Relaxed structures: R-3m Bi(0001) on C2/m Zn2V2O7(110)

6 cells of Bi(0001) on 4 of Zn2V2O7(110), with [10-10] along [1-1-2]; the film is strained by +2.7% and −4.2% in the plane and +1.8% along its normal. The learned potential PET-MAD placed the film on the substrate, for up to three pairs of terminations. DFT then relaxed up to 6 Å on each side of the interface, with the rest of the substrate held and the rest of the film rigid, and the same atoms of each slab alone.

The interface (Bi36O112V32Zn32), relaxed in r2SCAN+rVV10:
212
Lattice="-5.7481 5.263 0 -8.3742 -10.5259 0 0 0 44.8" pbc="T T F"
O -8.771 -8.137 6.584
O -9.551 -2.874 6.584
O -4.584 -2.874 6.584
O -5.364 2.389 6.584
O -11.419 -5.185 6.716
O -6.452 -5.185 6.716
O -7.232 0.078 6.716
O -2.264 0.078 6.716
Zn -12.343 -6.859 7.225
Zn -7.375 -6.859 7.225
Zn -8.156 -1.596 7.225
Zn -3.188 -1.596 7.225
V -9.872 -9.105 7.439
V -10.653 -3.842 7.439
V -5.685 -3.842 7.439
V -6.466 1.421 7.439
O -11.031 -8.069 8.192
O -11.812 -2.806 8.192
O -6.844 -2.806 8.192
O -7.625 2.457 8.192
O -8.925 -9.777 8.755
O -9.705 -4.514 8.755
O -4.738 -4.514 8.755
O -5.518 0.749 8.755
O -7.994 -6.577 9.078
O -8.774 -1.314 9.078
O -3.807 -1.314 9.078
O -4.587 3.949 9.078
V -8.923 -5.475 9.964
V -9.703 -0.213 9.964
V -4.736 -0.213 9.964
V -5.516 5.051 9.964
Zn -6.551 -7.756 10.22
Zn -7.332 -2.493 10.22
Zn -2.364 -2.493 10.22
Zn -3.144 2.77 10.22
O -10.279 -6.212 10.798
O -5.311 -6.212 10.798
O -12.969 -4.298 10.767
O -8.001 -4.298 10.767
O -6.092 -0.949 10.798
O -1.124 -0.949 10.798
O -8.781 0.965 10.767
O -3.814 0.965 10.767
O -7.798 -6.763 11.625
O -8.579 -1.501 11.625
O -3.611 -1.501 11.625
O -4.392 3.762 11.625
O -10.028 -8.661 11.764
O -10.809 -3.398 11.764
O -5.841 -3.398 11.764
O -6.622 1.865 11.764
Zn -11.496 -5.22 12.171
Zn -6.529 -5.22 12.171
Zn -7.309 0.043 12.171
Zn -2.341 0.043 12.171
V -9.11 -7.454 12.531
V -9.89 -2.191 12.531
V -4.923 -2.191 12.531
V -5.703 3.072 12.531
O -10.028 -6.366 13.46
O -10.809 -1.103 13.46
O -5.841 -1.103 13.46
O -6.622 4.16 13.46
O -8.232 -8.352 13.746
O -9.012 -3.089 13.746
O -4.045 -3.089 13.746
O -4.825 2.174 13.746
O -12.184 -5.075 14.033
O -7.216 -5.075 14.033
O -7.997 0.188 14.033
O -3.029 0.188 14.033
V -13.102 -3.987 14.962
V -8.135 -3.987 14.962
V -8.915 1.276 14.962
V -3.948 1.276 14.962
Zn -10.716 -6.221 15.322
Zn -5.748 -6.221 15.322
Zn -6.529 -0.958 15.322
Zn -1.561 -0.958 15.322
O -6.436 -8.043 15.729
O -7.216 -2.78 15.729
O -2.249 -2.78 15.729
O -3.029 2.483 15.729
O -8.68 -9.932 15.885
O -9.46 -4.669 15.885
O -4.492 -4.669 15.885
O -5.273 0.594 15.885
O -11.971 -5.227 16.639
O -7.004 -5.227 16.639
O -7.784 0.036 16.639
O -2.817 0.036 16.639
O -9.248 -7.116 16.795
O -10.028 -1.853 16.795
O -5.061 -1.853 16.795
O -5.841 3.409 16.795
Zn -9.935 -8.938 17.203
Zn -10.716 -3.676 17.203
Zn -5.748 -3.676 17.203
Zn -6.529 1.587 17.203
V -13.297 -5.909 17.563
V -8.329 -5.909 17.563
V -9.11 -0.646 17.563
V -4.142 -0.646 17.563
O -8.467 -10.084 18.491
O -9.248 -4.821 18.491
O -4.28 -4.821 18.491
O -5.061 0.442 18.491
O -12.419 -6.807 18.778
O -7.451 -6.807 18.778
O -8.232 -1.544 18.778
O -3.264 -1.544 18.778
O -11.403 -3.53 19.064
O -6.436 -3.53 19.064
O -7.216 1.733 19.064
O -2.249 1.733 19.064
V -6.574 -7.705 19.993
V -7.354 -2.443 19.993
V -2.387 -2.442 19.993
V -3.167 2.82 19.993
Zn -9.935 -4.676 20.353
Zn -4.968 -4.676 20.353
Zn -5.748 0.587 20.353
Zn -0.78 0.587 20.353
O -10.62 -6.526 20.791
O -5.661 -6.524 20.793
O -1.48 -1.251 20.779
O -6.456 -1.249 20.778
O -7.864 -8.417 20.925
O -8.648 -3.155 20.93
O -3.674 -3.157 20.932
O -4.451 2.105 20.928
O -6.171 -3.691 21.741
O -4.295 -0.352 21.744
O -9.241 -0.34 21.742
O -1.978 1.539 21.741
O -6.944 1.571 21.727
O -13.441 -5.602 21.766
O -8.455 -5.591 21.77
O -11.139 -3.726 21.756
Zn -9.144 -7.394 22.27
Zn -4.938 -2.15 22.309
Zn -9.927 -2.136 22.28
Zn -5.72 3.121 22.296
V -7.57 -4.372 22.55
V -3.371 0.839 22.531
V -8.332 0.86 22.524
V -12.54 -4.398 22.558
O -7.698 -8.552 23.473
O -8.483 -3.284 23.484
O -3.487 -3.32 23.475
O -4.266 1.939 23.467
O -7.527 -0.127 23.737
O -11.808 -5.382 23.82
O -6.783 -5.321 23.805
O -2.615 -0.181 23.751
O -9.67 -7.073 24.252
O -5.445 -1.855 24.334
O -10.453 -1.816 24.268
O -6.217 3.429 24.311
V -6.607 -0.794 25.042
V -1.649 -0.809 25.042
V -10.813 -6.069 25.058
V -5.835 -6.046 25.056
Zn -8.387 -8.25 25.295
Zn -4.119 -3.059 25.312
Zn -9.17 -2.996 25.314
Zn -4.907 2.215 25.295
O -10.028 -4.748 25.814
O -5.827 0.532 25.818
O -0.908 0.551 25.781
O -5.018 -4.754 25.854
O -11.862 -7.07 25.987
O -6.924 -7.009 25.951
O -2.708 -1.779 25.981
O -7.716 -1.715 25.954
Bi -6.495 -3.381 28.223
Bi -10.622 -2.542 28.24
Bi -3.659 0.167 28.221
Bi -7.961 0.999 28.212
Bi -5.167 4.519 28.247
Bi -9.204 -6.999 28.251
Bi -6.797 -6.018 29.82
Bi -11.084 -5.158 29.821
Bi -4.075 -2.451 29.828
Bi -8.294 -1.563 29.911
Bi -1.286 1.006 29.932
Bi -5.564 1.917 29.859
Bi -7.263 -8.529 32.363
Bi -4.472 -5.019 32.369
Bi -8.741 -4.143 32.365
Bi -1.687 -1.52 32.373
Bi -5.949 -0.632 32.372
Bi -3.161 2.869 32.37
Bi -9.137 -6.734 33.987
Bi -13.407 -5.857 33.987
Bi -6.345 -3.226 33.987
Bi -10.615 -2.348 33.987
Bi -3.554 0.283 33.987
Bi -7.824 1.16 33.987
Bi -9.492 -9.259 36.56
Bi -6.7 -5.75 36.56
Bi -10.97 -4.873 36.56
Bi -3.909 -2.242 36.56
Bi -8.179 -1.364 36.56
Bi -5.387 2.144 36.56
Bi -7.092 -8.342 38.18
Bi -11.361 -7.464 38.18
Bi -4.3 -4.833 38.18
Bi -8.57 -3.956 38.18
Bi -1.509 -1.324 38.18
Bi -5.779 -0.447 38.18

The strained slab of R-3m Bi(0001) alone (Bi36), relaxed in r2SCAN+rVV10:
36
Lattice="-5.7481 5.263 0 -8.3742 -10.5259 0 0 0 23.04" pbc="T T F"
Bi -9.216 -6.921 6.539
Bi -6.424 -3.412 6.539
Bi -10.694 -2.535 6.539
Bi -3.633 0.097 6.539
Bi -7.903 0.974 6.539
Bi -5.111 4.482 6.539
Bi -6.829 -6.006 8.171
Bi -11.098 -5.129 8.171
Bi -4.037 -2.498 8.171
Bi -8.307 -1.621 8.171
Bi -1.246 1.011 8.171
Bi -5.516 1.888 8.171
Bi -7.199 -8.538 10.694
Bi -11.469 -7.661 10.694
Bi -4.408 -5.029 10.694
Bi -8.678 -4.152 10.694
Bi -1.616 -1.521 10.694
Bi -5.886 -0.644 10.694
Bi -9.077 -6.745 12.315
Bi -13.347 -5.868 12.315
Bi -6.286 -3.237 12.315
Bi -10.555 -2.359 12.315
Bi -3.494 0.272 12.315
Bi -7.764 1.149 12.315
Bi -9.432 -9.27 14.888
Bi -6.641 -5.761 14.888
Bi -10.91 -4.884 14.888
Bi -3.849 -2.252 14.888
Bi -8.119 -1.375 14.888
Bi -5.327 2.133 14.888
Bi -7.032 -8.352 16.508
Bi -11.302 -7.475 16.508
Bi -4.24 -4.844 16.508
Bi -8.51 -3.967 16.508
Bi -1.449 -1.335 16.508
Bi -5.719 -0.458 16.508
